Relaxed structures: P42/mnm RuO2(110) on Pnma CaSc2O4(001)

3 cells of RuO2(110) on 2 of CaSc2O4(001), with [1-10] along [010]; the film is strained by +1.0% and −0.6% in the plane and −0.1% along its normal. The learned potential PET-MAD placed the film on the substrate, for up to three pairs of terminations. DFT then relaxed up to 6 Å on each side of the interface, with the rest of the substrate held and the rest of the film rigid, and the same atoms of each slab alone.

The strained slab of P42/mnm RuO2(110) alone (48 O and 24 Ru atoms), relaxed in r2SCAN+rVV10:
72
Lattice="6.2789 0 0 0 9.4215 0 0 0 25.6" pbc="T T F"
O 0.195 0.952 6.913
O 0.195 4.092 6.913
O 0.195 7.233 6.913
Ru 0.197 2.522 7.978
O 2.146 2.522 8.045
O 4.528 2.522 8.047
Ru 0.197 5.662 7.978
O 2.146 5.662 8.046
O 4.528 5.662 8.047
Ru 0.197 8.803 7.978
O 2.145 8.803 8.046
O 4.528 8.803 8.047
Ru 3.337 0.952 8.181
Ru 3.337 4.092 8.181
Ru 3.337 7.233 8.181
O 0.196 0.952 9.286
O 0.196 4.092 9.286
O 0.196 7.233 9.286
O 3.336 0.952 10.039
O 3.336 4.092 10.039
O 3.336 7.233 10.039
Ru 0.197 0.952 11.204
O 1.408 2.522 11.217
Ru 3.337 2.522 11.242
O 5.264 2.522 11.214
Ru 0.197 4.093 11.204
O 1.408 5.663 11.217
Ru 3.337 5.663 11.242
O 5.264 5.663 11.214
Ru 0.197 7.233 11.204
O 1.408 8.803 11.217
Ru 3.337 8.803 11.242
O 5.264 8.803 11.214
O 3.337 0.952 12.446
O 3.337 4.092 12.446
O 3.337 7.233 12.446
O 0.193 0.953 13.156
O 0.193 4.094 13.156
O 0.193 7.234 13.156
Ru 3.332 0.953 14.395
Ru 0.193 2.523 14.367
O 2.125 2.523 14.378
O 4.539 2.524 14.382
Ru 3.332 4.093 14.395
Ru 0.193 5.663 14.367
O 2.125 5.664 14.378
O 4.539 5.664 14.382
Ru 3.332 7.234 14.395
Ru 0.193 8.803 14.367
O 2.125 8.804 14.378
O 4.539 8.805 14.382
O 0.195 0.951 15.57
O 0.195 4.092 15.57
O 0.195 7.232 15.57
O 3.332 0.951 16.331
O 3.332 4.091 16.331
O 3.332 7.232 16.331
Ru 0.189 0.949 17.441
Ru 0.189 4.089 17.441
Ru 0.189 7.23 17.441
O 1.378 2.521 17.581
Ru 3.329 2.521 17.612
O 5.28 2.519 17.577
O 1.378 5.662 17.581
Ru 3.329 5.661 17.612
O 5.28 5.66 17.577
O 1.378 8.802 17.581
Ru 3.329 8.802 17.612
O 5.28 8.8 17.577
O 3.328 0.951 18.698
O 3.328 4.091 18.698
O 3.328 7.232 18.698
